Relaxed crystal structures

Na2Ru(OH)6 (P-1), relaxed in r2SCAN+rVV10:
{"group": "P-1", "cell": {"a": 4.691, "b": 5.42, "c": 5.711, "alpha": 62.82, "beta": 85.27, "gamma": 89.01}, "sites": [["Na", "2i", 0.0961, 0.3266, 0.3482], ["Ru", "1a", 0, 0, 0], ["O", "2i", 0.2317, 0.718, 0.937], ["O", "2i", 0.2438, 0.9605, 0.2824], ["O", "2i", 0.2594, 0.3094, 0.7255], ["H", "2i", 0.3067, 0.4293, 0.8022], ["H", "2i", 0.4017, 0.8327, 0.2975], ["H", "2i", 0.4201, 0.8056, 0.8653]]}

NaLa2RuO6 (P21/c), relaxed in r2SCAN+rVV10:
{"group": "P2_1/n", "cell": {"a": 5.584, "b": 5.895, "c": 7.988, "beta": 90.47}, "sites": [["La", "4e", 0.4846, 0.4367, 0.252], ["Na", "2c", 0, 0.5, 0], ["Ru", "2b", 0.5, 0, 0], ["O", "4e", 0.2135, 0.1774, 0.0477], ["O", "4e", 0.6718, 0.279, -0.0586], ["O", "4e", 0.603, 0.0383, 0.2319]]}

Sr2ScRuO6 (P21/c), relaxed in r2SCAN+rVV10:
{"group": "P2_1/n", "cell": {"a": 5.639, "b": 5.612, "c": 7.937, "beta": 89.9}, "sites": [["Sr", "4e", 0.4971, 0.4847, 0.2496], ["Sc", "2c", 0, 0.5, 0], ["Ru", "2b", 0.5, 0, 0], ["O", "4e", 0.2378, 0.2217, 0.0276], ["O", "4e", 0.7206, 0.2637, -0.0274], ["O", "4e", 0.5528, 0.0051, 0.2419]]}

Sr2AlRuO6 (Fm-3m), relaxed in r2SCAN+rVV10:
{"group": "Fm-3m", "cell": {"a": 7.679}, "sites": [["Sr", "8c", 0.25, 0.25, 0.25], ["Al", "4b", 0.5, 0.5, 0.5], ["Ru", "4a", 0, 0, 0], ["O", "24e", 0.253, 0, 0]]}

Na2RuTaO6 (P21/c), relaxed in r2SCAN+rVV10:
{"group": "P2_1/n", "cell": {"a": 5.368, "b": 5.421, "c": 7.654, "beta": 89.96}, "sites": [["Na", "4e", 0.4959, 0.4699, 0.2497], ["Ta", "2c", 0, 0.5, 0], ["Ru", "2b", 0.5, 0, 0], ["O", "4e", 0.2094, 0.2055, 0.0342], ["O", "4e", 0.7039, 0.2898, -0.0339], ["O", "4e", 0.5667, 0.0135, 0.2474]]}

Na2RuNbO6 (P21/c), relaxed in r2SCAN+rVV10:
{"group": "P2_1/n", "cell": {"a": 5.371, "b": 5.423, "c": 7.657, "beta": 89.96}, "sites": [["Na", "4e", 0.4959, 0.4697, 0.2497], ["Nb", "2c", 0, 0.5, 0], ["Ru", "2b", 0.5, 0, 0], ["O", "4e", 0.2099, 0.2056, 0.0339], ["O", "4e", 0.7039, 0.2894, -0.0336], ["O", "4e", 0.566, 0.0133, 0.2471]]}

Li2RuVO6 (R3), relaxed in r2SCAN+rVV10:
{"group": "R3", "cell": {"a": 4.96, "c": 13.278}, "sites": [["Li", "3a", 0, 0, 0.29], ["Li", "3a", 0, 0, 0.7994], ["V", "3a", 0, 0, 0.0149], ["Ru", "3a", 0, 0, 0.5077], ["O", "9b", 0.0391, 0.3282, 0.0751], ["O", "9b", 0.6558, 0.9536, 0.5766]]}

KRuO4 (I41/a), relaxed in r2SCAN+rVV10:
{"group": "I4_1/a", "origin": 2, "cell": {"a": 5.592, "c": 12.427}, "sites": [["K", "4b", 0, 0.25, 0.625], ["Ru", "4a", 0, 0.25, 0.125], ["O", "16f", 0.1257, 0.0235, 0.2003]]}

BaRuO4 (I41/a), relaxed in r2SCAN+rVV10:
{"group": "I4_1/a", "origin": 2, "cell": {"a": 5.542, "c": 12.802}, "sites": [["Ba", "4b", 0, 0.25, 0.625], ["Ru", "4a", 0, 0.25, 0.125], ["O", "16f", 0.1177, 0.0119, 0.2018]]}

Na2RuNbO6 (R-3), relaxed in r2SCAN+rVV10:
{"group": "R-3", "cell": {"a": 5.282, "c": 30.592}, "sites": [["Na", "6c", 0, 0, 0.0697], ["Na", "6c", 0, 0, 0.5708], ["Ru", "6c", 0, 0, 0.331], ["Nb", "6c", 0, 0, 0.8237], ["O", "18f", 0.0078, 0.6193, 0.0344], ["O", "18f", 0.0132, 0.6194, 0.5367]]}
